Relaxed structures from a DFT study of these cases:
- the reaction C5H7O2* + NH3 → Hacac + NH2* at a full inhibitor layer of acetylacetone (enol) (bound by Hacac → C5H7O2* + ½ H2; 2.5 per nm²) on bare Ru(0001)
- NH3 adsorbed on a full inhibitor layer of acetylacetone (enol) (bound by Hacac → C5H7O2* + ½ H2; 2.5 per nm²) on bare Ru(0001)

They can include metastable forms and reference structures, such as a clean host or a free molecule. Learned potentials proposed many of the starting structures, and made any amorphous part.

A slab (C20H31NO8Ru100), relaxed in r2SCAN+rVV10 with the first 50 atoms held:
160
Lattice="13.485 0 0 -6.7425 11.6784 0 0 0 27.5" pbc="T T F"
Ru 0 1.557 6
Ru 2.697 1.557 6
Ru 5.394 1.557 6
Ru 8.091 1.557 6
Ru 10.788 1.557 6
Ru -1.349 3.893 6
Ru 1.348 3.893 6
Ru 4.045 3.893 6
Ru 6.742 3.893 6
Ru 9.439 3.893 6
Ru -2.697 6.229 6
Ru 0 6.229 6
Ru 2.697 6.229 6
Ru 5.394 6.229 6
Ru 8.091 6.229 6
Ru -4.046 8.564 6
Ru -1.349 8.564 6
Ru 1.348 8.564 6
Ru 4.045 8.564 6
Ru 6.742 8.564 6
Ru -5.394 10.9 6
Ru -2.697 10.9 6
Ru 0 10.9 6
Ru 2.697 10.9 6
Ru 5.394 10.9 6
Ru 1.348 0.779 8.126
Ru 4.045 0.779 8.126
Ru 6.742 0.779 8.126
Ru 9.439 0.779 8.126
Ru 12.136 0.779 8.126
Ru 0 3.114 8.126
Ru 2.697 3.114 8.126
Ru 5.394 3.114 8.126
Ru 8.091 3.114 8.126
Ru 10.788 3.114 8.126
Ru -1.349 5.45 8.126
Ru 1.348 5.45 8.126
Ru 4.045 5.45 8.126
Ru 6.742 5.45 8.126
Ru 9.439 5.45 8.126
Ru -2.697 7.786 8.126
Ru 0 7.786 8.126
Ru 2.697 7.786 8.126
Ru 5.394 7.786 8.126
Ru 8.091 7.786 8.126
Ru -4.046 10.121 8.126
Ru -1.349 10.121 8.126
Ru 1.348 10.121 8.126
Ru 4.045 10.121 8.126
Ru 6.742 10.121 8.126
Ru 0.001 1.555 10.242
Ru 2.686 1.559 10.238
Ru 5.411 1.552 10.248
Ru -1.341 3.894 10.248
Ru 1.357 3.895 10.242
Ru 4.035 3.893 10.25
Ru 2.711 6.215 10.244
Ru 5.398 6.223 10.237
Ru -4.051 8.55 10.248
Ru 1.347 8.572 10.246
Ru -2.698 10.892 10.249
Ru 2.703 10.912 10.236
Ru 5.385 10.9 10.246
Ru 8.098 1.553 10.26
Ru 10.791 1.558 10.255
Ru 6.746 3.895 10.252
Ru 9.444 3.898 10.26
Ru -2.708 6.227 10.251
Ru 0.012 6.22 10.258
Ru 8.093 6.237 10.254
Ru -1.347 8.569 10.261
Ru 4.041 8.554 10.264
Ru 6.741 8.563 10.273
Ru -5.408 10.9 10.25
Ru 0.005 10.908 10.256
Ru 1.312 0.774 12.317
Ru 4.038 0.803 12.268
Ru 6.744 0.775 12.324
Ru 12.164 0.761 12.269
Ru 2.722 3.044 12.337
Ru 0.004 3.102 12.266
Ru 5.429 3.116 12.252
Ru 8.08 3.127 12.313
Ru 10.852 3.112 12.297
Ru -1.325 5.443 12.268
Ru 6.75 5.426 12.272
Ru 9.471 5.435 12.349
Ru -2.66 7.771 12.294
Ru -0.005 7.78 12.261
Ru 2.67 7.795 12.295
Ru 5.368 7.768 12.32
Ru -4.058 10.117 12.267
Ru -1.373 10.131 12.327
Ru 1.366 10.101 12.316
Ru 4.073 10.127 12.273
Ru 6.685 10.133 12.298
Ru 9.521 0.806 12.424
Ru 4.1 5.376 12.448
Ru 1.308 5.453 12.358
Ru 8.043 7.814 12.424
H 3.986 0.927 14.122
C 3.508 1.979 14.185
O 1.432 0.88 14.448
C 9.52 1.961 14.396
H 11.197 3.424 14.354
C 4.812 5.848 14.441
C 2.312 6.238 14.443
O 2.541 7.55 14.392
O -2.865 7.768 14.421
C 8.076 9.007 14.415
O -4.235 9.774 14.421
O 7.028 0.594 14.471
O 8.338 2.732 14.501
C 3.47 5.372 14.524
C 9.737 5.57 14.517
C 0.988 5.731 14.538
C -3.949 6.977 14.461
O 5.029 7.254 14.52
H -3.5 9.023 14.49
C 1.437 10.116 14.484
N -1.554 10.271 14.503
H 6.553 10.586 14.488
C 1.413 11.545 14.461
C 9.411 0.555 14.564
H 7.612 2.032 14.609
H 6.871 5.126 14.599
H 4.08 7.619 14.581
C 8.241 7.601 14.574
H 4.232 2.574 14.744
H 0.225 6.459 14.812
H 2.395 9.715 14.796
H -2.471 10.592 14.793
H -0.875 10.983 14.788
C 2.26 1.783 14.885
H 3.302 4.383 14.918
H -2.745 5.321 14.853
H 0.621 9.571 14.936
H 10.257 0.012 14.969
C 10.715 2.644 14.981
H 0.86 4.746 14.976
H 8.957 4.971 14.976
H 7.431 7.045 15.018
H -1.379 9.386 14.968
C 5.907 5.083 15.127
C 6.937 9.727 15.07
H 11.486 1.914 15.212
H 5.649 4.026 15.196
H 6.114 9.047 15.264
H 0.299 0.937 15.518
H 10.411 3.164 15.896
H 7.305 10.156 16.009
C 1.926 2.482 16.087
H 6.063 5.48 16.139
O -0.098 1.305 16.372
H 2.619 3.205 16.493
C 0.77 2.229 16.773
H -0.582 3.449 17.853
C 0.369 2.934 18.016
H 1.119 3.659 18.322
H 0.207 2.213 18.821

A slab (C20H31NO8Ru100), relaxed in r2SCAN+rVV10 with the first 50 atoms held:
160
Lattice="13.485 0 0 -6.7425 11.6784 0 0 0 27.5" pbc="T T F"
Ru 0 1.557 6
Ru 2.697 1.557 6
Ru 5.394 1.557 6
Ru 8.091 1.557 6
Ru 10.788 1.557 6
Ru -1.349 3.893 6
Ru 1.348 3.893 6
Ru 4.045 3.893 6
Ru 6.742 3.893 6
Ru 9.439 3.893 6
Ru -2.697 6.229 6
Ru 0 6.229 6
Ru 2.697 6.229 6
Ru 5.394 6.229 6
Ru 8.091 6.229 6
Ru -4.046 8.564 6
Ru -1.349 8.564 6
Ru 1.348 8.564 6
Ru 4.045 8.564 6
Ru 6.742 8.564 6
Ru -5.394 10.9 6
Ru -2.697 10.9 6
Ru 0 10.9 6
Ru 2.697 10.9 6
Ru 5.394 10.9 6
Ru 1.348 0.779 8.126
Ru 4.045 0.779 8.126
Ru 6.742 0.779 8.126
Ru 9.439 0.779 8.126
Ru 12.136 0.779 8.126
Ru 0 3.114 8.126
Ru 2.697 3.114 8.126
Ru 5.394 3.114 8.126
Ru 8.091 3.114 8.126
Ru 10.788 3.114 8.126
Ru -1.349 5.45 8.126
Ru 1.348 5.45 8.126
Ru 4.045 5.45 8.126
Ru 6.742 5.45 8.126
Ru 9.439 5.45 8.126
Ru -2.697 7.786 8.126
Ru 0 7.786 8.126
Ru 2.697 7.786 8.126
Ru 5.394 7.786 8.126
Ru 8.091 7.786 8.126
Ru -4.046 10.121 8.126
Ru -1.349 10.121 8.126
Ru 1.348 10.121 8.126
Ru 4.045 10.121 8.126
Ru 6.742 10.121 8.126
Ru 10.786 1.55 10.241
Ru 2.677 1.56 10.237
Ru 5.401 1.564 10.232
Ru -1.348 3.892 10.247
Ru -2.71 6.231 10.248
Ru 5.399 6.222 10.239
Ru -1.348 8.566 10.248
Ru 1.353 8.575 10.243
Ru -2.702 10.886 10.238
Ru 0.014 10.911 10.234
Ru 2.715 10.903 10.222
Ru 8.107 1.549 10.262
Ru 0.003 1.553 10.259
Ru 1.362 3.899 10.266
Ru 4.031 3.901 10.259
Ru 6.752 3.897 10.261
Ru 9.435 3.895 10.259
Ru 0.013 6.213 10.255
Ru 2.709 6.218 10.252
Ru 8.089 6.241 10.257
Ru -4.051 8.554 10.259
Ru 4.049 8.556 10.266
Ru 6.751 8.565 10.273
Ru -5.399 10.902 10.262
Ru 5.383 10.904 10.259
Ru -0.004 7.773 12.249
Ru 12.126 0.745 12.277
Ru 1.324 0.765 12.34
Ru 4.043 0.79 12.258
Ru 6.697 0.785 12.274
Ru 2.746 3.049 12.336
Ru -0.011 3.112 12.32
Ru 5.413 3.128 12.25
Ru 8.094 3.106 12.329
Ru 10.801 3.099 12.256
Ru -1.343 5.445 12.256
Ru 6.752 5.429 12.28
Ru 9.479 5.421 12.348
Ru -2.649 7.775 12.292
Ru 2.693 7.83 12.291
Ru 5.395 7.776 12.316
Ru -4.025 10.116 12.291
Ru -1.344 10.133 12.258
Ru 1.295 10.107 12.308
Ru 4.072 10.139 12.286
Ru 6.685 10.138 12.294
Ru 1.316 5.493 12.367
Ru 8.074 7.831 12.439
Ru 9.498 0.805 12.512
Ru 4.102 5.395 12.477
H 4.136 0.818 14.077
C 3.652 1.889 14.161
O 6.663 0.644 14.379
C 4.848 5.883 14.449
C 2.39 6.442 14.447
O -2.722 7.698 14.41
O 2.697 7.736 14.402
C 0.605 10.036 14.399
C 0.909 11.431 14.424
O 1.543 0.863 14.492
C 9.3 1.653 14.508
O 8.223 2.589 14.528
N -0.145 3.127 14.478
C 9.83 5.508 14.51
C 1.022 6.043 14.502
C -3.809 6.928 14.462
O 5.132 7.28 14.501
C 8.231 8.977 14.454
H -3.34 9.096 14.542
O -4.097 9.776 14.462
C 9.001 0.254 14.57
H 7.407 1.989 14.574
H 6.877 5.095 14.637
C 3.477 5.49 14.553
C 8.385 7.57 14.58
H 4.204 7.701 14.576
H -0.448 9.813 14.615
H 6.733 10.562 14.552
H 4.407 2.462 14.704
H 0.329 6.857 14.728
H -0.534 2.257 14.817
H -0.733 3.885 14.804
H -2.654 5.218 14.828
C 2.472 1.653 14.946
H 10.819 3.109 14.895
H 0.773 3.236 14.898
H 1.306 9.348 14.862
H 3.24 4.519 14.974
H 9.042 4.931 14.987
H 7.572 7.017 15.028
H 2.993 11.265 15.009
H 0.828 5.159 15.098
C 7.085 9.679 15.113
H 5.614 4.045 15.242
C 5.909 5.091 15.158
C 10.44 2.179 15.319
H 6.251 8.999 15.255
H 11.236 1.435 15.361
H 0.626 0.696 15.778
H 7.428 10.053 16.085
H 6.068 5.5 16.165
C 2.321 2.201 16.265
H 10.097 2.393 16.34
O 0.347 0.983 16.703
H 3.094 2.851 16.651
C 1.288 1.846 17.09
C 1.104 2.355 18.471
H 0.129 2.843 18.56
H 1.885 3.061 18.742
H 1.106 1.522 19.178

A slab (C20H28O8Ru100), relaxed in r2SCAN+rVV10 with the first 50 atoms held:
156
Lattice="13.485 0 0 -6.7425 11.6784 0 0 0 27.5" pbc="T T F"
Ru 0 1.557 6
Ru 2.697 1.557 6
Ru 5.394 1.557 6
Ru 8.091 1.557 6
Ru 10.788 1.557 6
Ru -1.349 3.893 6
Ru 1.348 3.893 6
Ru 4.045 3.893 6
Ru 6.742 3.893 6
Ru 9.439 3.893 6
Ru -2.697 6.229 6
Ru 0 6.229 6
Ru 2.697 6.229 6
Ru 5.394 6.229 6
Ru 8.091 6.229 6
Ru -4.046 8.564 6
Ru -1.349 8.564 6
Ru 1.348 8.564 6
Ru 4.045 8.564 6
Ru 6.742 8.564 6
Ru -5.394 10.9 6
Ru -2.697 10.9 6
Ru 0 10.9 6
Ru 2.697 10.9 6
Ru 5.394 10.9 6
Ru 1.348 0.779 8.126
Ru 4.045 0.779 8.126
Ru 6.742 0.779 8.126
Ru 9.439 0.779 8.126
Ru 12.136 0.779 8.126
Ru 0 3.114 8.126
Ru 2.697 3.114 8.126
Ru 5.394 3.114 8.126
Ru 8.091 3.114 8.126
Ru 10.788 3.114 8.126
Ru -1.349 5.45 8.126
Ru 1.348 5.45 8.126
Ru 4.045 5.45 8.126
Ru 6.742 5.45 8.126
Ru 9.439 5.45 8.126
Ru -2.697 7.786 8.126
Ru 0 7.786 8.126
Ru 2.697 7.786 8.126
Ru 5.394 7.786 8.126
Ru 8.091 7.786 8.126
Ru -4.046 10.121 8.126
Ru -1.349 10.121 8.126
Ru 1.348 10.121 8.126
Ru 4.045 10.121 8.126
Ru 6.742 10.121 8.126
Ru 2.682 1.557 10.238
Ru 5.399 1.561 10.237
Ru 1.358 3.895 10.247
Ru 2.709 6.22 10.247
Ru 5.398 6.226 10.239
Ru -1.348 8.565 10.25
Ru 1.352 8.573 10.246
Ru -2.7 10.889 10.242
Ru 0.014 10.911 10.237
Ru 2.715 10.904 10.225
Ru 0 1.554 10.25
Ru 8.103 1.552 10.261
Ru 10.784 1.55 10.254
Ru -1.343 3.891 10.253
Ru 4.032 3.899 10.251
Ru 6.75 3.897 10.257
Ru 9.441 3.897 10.257
Ru -2.707 6.227 10.251
Ru 0.011 6.216 10.259
Ru 8.093 6.241 10.262
Ru -4.051 8.554 10.257
Ru 4.043 8.557 10.27
Ru 6.745 8.565 10.278
Ru -5.402 10.901 10.26
Ru 5.382 10.901 10.252
Ru 5.412 3.124 12.249
Ru 1.309 0.782 12.325
Ru 4.037 0.791 12.271
Ru 6.7 0.784 12.283
Ru 12.138 0.77 12.283
Ru 2.73 3.045 12.334
Ru -0.01 3.105 12.274
Ru 8.091 3.115 12.32
Ru 10.844 3.102 12.279
Ru -1.328 5.43 12.272
Ru 6.751 5.43 12.279
Ru -2.65 7.778 12.297
Ru -0.005 7.78 12.253
Ru 2.675 7.813 12.3
Ru 5.378 7.778 12.322
Ru -4.025 10.12 12.29
Ru -1.345 10.132 12.259
Ru 1.303 10.105 12.314
Ru 4.065 10.135 12.286
Ru 6.682 10.139 12.303
Ru 9.48 5.425 12.352
Ru 1.31 5.46 12.364
Ru 8.072 7.82 12.422
Ru 9.488 0.807 12.474
Ru 4.098 5.391 12.451
H 3.995 0.849 14.136
C 3.568 1.931 14.173
O 6.727 0.666 14.39
C 4.833 5.885 14.438
O 2.579 7.611 14.404
O -2.749 7.731 14.414
C 0.726 10.076 14.435
H 6.684 10.595 14.446
C 0.995 11.477 14.439
O 1.426 0.958 14.451
C 9.355 1.729 14.465
O 8.259 2.637 14.505
C 3.488 5.42 14.532
C 9.794 5.546 14.518
C 1.011 5.797 14.541
C 2.339 6.299 14.453
C -3.841 6.965 14.465
O 5.061 7.289 14.511
C 8.222 9.027 14.452
H -3.35 9.113 14.541
O -4.102 9.808 14.458
C 9.079 0.33 14.568
H 7.456 2.018 14.57
H 10.992 3.158 14.633
H 6.895 5.159 14.57
C 8.358 7.619 14.576
H 4.117 7.666 14.582
H 4.316 2.504 14.724
H -0.311 9.825 14.677
H -2.695 5.243 14.835
H 0.249 6.527 14.81
C 2.315 1.806 14.881
H 3.312 4.431 14.928
H 1.455 9.411 14.887
H 0.883 4.815 14.986
H 8.997 4.974 14.986
H 7.536 7.079 15.022
H 3.093 11.36 14.997
C 5.934 5.117 15.109
C 7.062 9.749 15.057
H 11.33 1.541 15.239
C 10.552 2.296 15.156
H 5.675 4.061 15.185
H 6.242 9.063 15.249
H 0.281 1.132 15.525
H 7.397 10.216 15.99
C 2.048 2.52 16.089
H 6.107 5.517 16.117
H 10.27 2.638 16.16
O -0.074 1.539 16.376
H 2.807 3.171 16.498
C 0.877 2.371 16.78
H -0.351 3.709 17.866
C 0.547 3.106 18.026
H 1.363 3.757 18.332
H 0.321 2.401 18.829

A slab (C15H23NO6Ru100), relaxed in r2SCAN+rVV10 with the first 50 atoms held:
145
Lattice="13.485 0 0 -6.7425 11.6784 0 0 0 27.5" pbc="T T F"
Ru 0 1.557 6
Ru 2.697 1.557 6
Ru 5.394 1.557 6
Ru 8.091 1.557 6
Ru 10.788 1.557 6
Ru -1.349 3.893 6
Ru 1.348 3.893 6
Ru 4.045 3.893 6
Ru 6.742 3.893 6
Ru 9.439 3.893 6
Ru -2.697 6.229 6
Ru 0 6.229 6
Ru 2.697 6.229 6
Ru 5.394 6.229 6
Ru 8.091 6.229 6
Ru -4.046 8.564 6
Ru -1.349 8.564 6
Ru 1.348 8.564 6
Ru 4.045 8.564 6
Ru 6.742 8.564 6
Ru -5.394 10.9 6
Ru -2.697 10.9 6
Ru 0 10.9 6
Ru 2.697 10.9 6
Ru 5.394 10.9 6
Ru 1.348 0.779 8.126
Ru 4.045 0.779 8.126
Ru 6.742 0.779 8.126
Ru 9.439 0.779 8.126
Ru 12.136 0.779 8.126
Ru 0 3.114 8.126
Ru 2.697 3.114 8.126
Ru 5.394 3.114 8.126
Ru 8.091 3.114 8.126
Ru 10.788 3.114 8.126
Ru -1.349 5.45 8.126
Ru 1.348 5.45 8.126
Ru 4.045 5.45 8.126
Ru 6.742 5.45 8.126
Ru 9.439 5.45 8.126
Ru -2.697 7.786 8.126
Ru 0 7.786 8.126
Ru 2.697 7.786 8.126
Ru 5.394 7.786 8.126
Ru 8.091 7.786 8.126
Ru -4.046 10.121 8.126
Ru -1.349 10.121 8.126
Ru 1.348 10.121 8.126
Ru 4.045 10.121 8.126
Ru 6.742 10.121 8.126
Ru 0.007 1.542 10.25
Ru 2.684 1.559 10.24
Ru 5.398 1.561 10.242
Ru 1.359 3.903 10.239
Ru 2.708 6.223 10.236
Ru 8.088 6.238 10.25
Ru -1.351 8.56 10.249
Ru 1.362 8.564 10.248
Ru -2.701 10.891 10.247
Ru 0.013 10.903 10.24
Ru 2.707 10.901 10.23
Ru 10.788 1.546 10.254
Ru 8.096 1.554 10.262
Ru -1.352 3.897 10.253
Ru 4.034 3.894 10.253
Ru 6.748 3.9 10.271
Ru 9.435 3.898 10.262
Ru -2.705 6.224 10.251
Ru 0.009 6.215 10.253
Ru 5.403 6.229 10.256
Ru -4.051 8.555 10.262
Ru 4.04 8.565 10.252
Ru 6.744 8.563 10.254
Ru -5.395 10.902 10.263
Ru 5.377 10.901 10.253
Ru -0.004 3.075 12.248
Ru 1.329 0.778 12.337
Ru 4.05 0.794 12.278
Ru 6.711 0.764 12.289
Ru 12.149 0.767 12.281
Ru 8.081 3.118 12.327
Ru 10.833 3.097 12.281
Ru 5.393 3.164 12.281
Ru -1.271 5.43 12.326
Ru 6.697 5.449 12.299
Ru 9.474 5.423 12.348
Ru 4.047 5.469 12.297
Ru -2.652 7.775 12.31
Ru 0.027 7.799 12.254
Ru 2.723 7.772 12.292
Ru 5.35 7.76 12.292
Ru -4.024 10.11 12.305
Ru -1.352 10.125 12.26
Ru 1.326 10.078 12.345
Ru 4.051 10.084 12.293
Ru 6.677 10.122 12.299
Ru 9.494 0.811 12.447
Ru 2.729 3.08 12.359
Ru 1.326 5.465 12.364
Ru 8.039 7.814 12.426
N 0.006 5.419 14.016
C 3.648 2.097 14.135
H 4.055 1.024 14.185
O 6.779 0.578 14.388
O 1.551 1.02 14.443
C 9.371 1.735 14.444
O -2.818 7.688 14.429
C 8.145 8.968 14.444
H 6.651 10.575 14.448
C 1.08 11.428 14.449
O 8.258 2.611 14.504
H 11.013 3.184 14.513
C 9.703 5.501 14.524
C -3.908 6.919 14.469
O -4.182 9.756 14.471
C 0.884 10.017 14.506
C 9.145 0.332 14.555
H 7.469 1.983 14.579
H 0.107 4.599 14.61
H -0.05 6.235 14.62
C 8.286 7.561 14.574
H -3.428 9.063 14.563
C 2.308 2.073 14.681
H 4.355 2.745 14.661
H -0.124 9.705 14.779
H 8.863 4.955 14.946
H -2.805 5.171 14.857
H 7.464 6.988 14.987
H 1.675 9.432 14.967
C 6.975 9.689 15.035
H 3.19 11.389 14.969
C 10.58 2.34 15.08
H 6.121 9.023 15.15
H 11.365 1.597 15.193
H 0.406 1.233 15.516
C 1.851 3.048 15.629
H 2.447 3.938 15.78
H 7.274 10.099 16.007
H 10.314 2.743 16.065
O -0.029 1.762 16.253
C 0.721 2.859 16.371
H -0.8 4.142 17.114
C 0.213 3.825 17.379
H 0.855 4.701 17.448
H 0.148 3.346 18.359

A molecule (C5H8O2), relaxed in r2SCAN+rVV10:
15
C5H8O2
C -2.433 -0.179 0.824
C -1.257 0.325 0.039
O -1.419 1.247 -0.792
C 0.027 -0.266 0.253
C 1.109 0.178 -0.465
C 2.485 -0.364 -0.324
O 0.988 1.142 -1.35
H -3.31 0.427 0.613
H -2.216 -0.162 1.894
H 0.149 -1.06 0.976
H 2.83 -0.743 -1.287
H 3.166 0.439 -0.036
H 2.528 -1.159 0.416
H -0.009 1.394 -1.318
H -2.638 -1.219 0.557

A slab (C15H23NO6Ru100), relaxed in r2SCAN+rVV10 with the first 50 atoms held:
145
Lattice="13.485 0 0 -6.7425 11.6784 0 0 0 27.5" pbc="T T F"
Ru 0 1.557 6
Ru 2.697 1.557 6
Ru 5.394 1.557 6
Ru 8.091 1.557 6
Ru 10.788 1.557 6
Ru -1.348 3.893 6
Ru 1.348 3.893 6
Ru 4.045 3.893 6
Ru 6.742 3.893 6
Ru 9.44 3.893 6
Ru -2.697 6.228 6
Ru 0 6.228 6
Ru 2.697 6.228 6
Ru 5.394 6.228 6
Ru 8.091 6.228 6
Ru -4.045 8.564 6
Ru -1.348 8.564 6
Ru 1.348 8.564 6
Ru 4.045 8.564 6
Ru 6.742 8.564 6
Ru -5.394 10.9 6
Ru -2.697 10.9 6
Ru 0 10.9 6
Ru 2.697 10.9 6
Ru 5.394 10.9 6
Ru 1.348 0.779 8.126
Ru 4.045 0.779 8.126
Ru 6.742 0.779 8.126
Ru 9.44 0.779 8.126
Ru 12.136 0.779 8.126
Ru 0 3.114 8.126
Ru 2.697 3.114 8.126
Ru 5.394 3.114 8.126
Ru 8.091 3.114 8.126
Ru 10.788 3.114 8.126
Ru -1.348 5.45 8.126
Ru 1.348 5.45 8.126
Ru 4.045 5.45 8.126
Ru 6.742 5.45 8.126
Ru 9.44 5.45 8.126
Ru -2.697 7.786 8.126
Ru 0 7.786 8.126
Ru 2.697 7.786 8.126
Ru 5.394 7.786 8.126
Ru 8.091 7.786 8.126
Ru -4.045 10.121 8.126
Ru -1.348 10.121 8.126
Ru 1.348 10.121 8.126
Ru 4.045 10.121 8.126
Ru 6.742 10.121 8.126
Ru 0.009 1.548 10.249
Ru 2.687 1.555 10.235
Ru 5.398 1.562 10.243
Ru 1.35 3.891 10.229
Ru 4.044 3.893 10.244
Ru -0.004 6.228 10.247
Ru 2.702 6.232 10.24
Ru 1.354 8.572 10.244
Ru 4.043 8.564 10.249
Ru -2.701 10.888 10.246
Ru 0.012 10.899 10.244
Ru 2.704 10.901 10.231
Ru 8.096 1.555 10.262
Ru 10.786 1.55 10.256
Ru -1.353 3.893 10.251
Ru 6.748 3.9 10.271
Ru 9.439 3.9 10.266
Ru -2.7 6.222 10.254
Ru 5.404 6.233 10.252
Ru 8.091 6.242 10.251
Ru -4.058 8.563 10.256
Ru -1.338 8.563 10.259
Ru 6.741 8.57 10.254
Ru -5.4 10.914 10.266
Ru 5.378 10.906 10.252
Ru 4.059 0.779 12.276
Ru 6.713 0.765 12.288
Ru 12.149 0.774 12.278
Ru -0.003 3.115 12.266
Ru 2.727 3.1 12.344
Ru 8.081 3.122 12.326
Ru 10.839 3.118 12.287
Ru 5.388 3.158 12.289
Ru 1.405 5.427 12.259
Ru -1.27 5.467 12.346
Ru 4.066 5.477 12.297
Ru 6.706 5.453 12.293
Ru 0.025 7.713 12.336
Ru -2.69 7.793 12.294
Ru 2.731 7.766 12.29
Ru 5.342 7.767 12.294
Ru -4.039 10.13 12.301
Ru -1.356 10.132 12.27
Ru 1.314 10.065 12.34
Ru 4.052 10.095 12.287
Ru 6.674 10.139 12.305
Ru 1.322 0.82 12.352
Ru 9.487 0.811 12.443
Ru 9.454 5.431 12.351
Ru 8.025 7.819 12.413
N -0.475 6.521 14.002
C 3.748 2.112 14.086
H 4.037 1.006 14.186
O 6.78 0.601 14.39
O 1.538 1.282 14.441
C 9.371 1.749 14.444
O -2.91 7.729 14.422
C 8.083 9.026 14.436
H 6.621 10.66 14.446
O 8.26 2.625 14.502
H 11.035 3.188 14.491
C 9.608 5.539 14.53
C -4.004 6.957 14.467
O -4.237 9.802 14.473
C 0.875 10.039 14.494
C 1.078 11.449 14.452
C 9.144 0.349 14.559
H 7.47 1.994 14.577
C 2.402 2.273 14.603
H 4.515 2.715 14.587
H 0.269 6.114 14.56
H -1.188 6.926 14.607
C 8.203 7.615 14.57
H -3.492 9.102 14.568
H -0.136 9.73 14.76
H 8.759 4.998 14.94
H -2.91 5.198 14.885
H 7.366 7.057 14.974
H 1.658 9.442 14.953
C 6.921 9.76 15.024
H 3.188 11.404 14.971
C 10.588 2.351 15.062
H 6.055 9.11 15.132
H 11.364 1.597 15.169
H 0.343 1.813 15.381
C 2.063 3.371 15.466
H 2.788 4.165 15.589
O -0.05 2.482 16.017
H 10.344 2.764 16.048
H 7.228 10.158 15.999
C 0.873 3.44 16.127
H -0.468 4.996 16.652
C 0.467 4.558 17.016
H 1.234 5.328 17.062
H 0.27 4.185 18.025
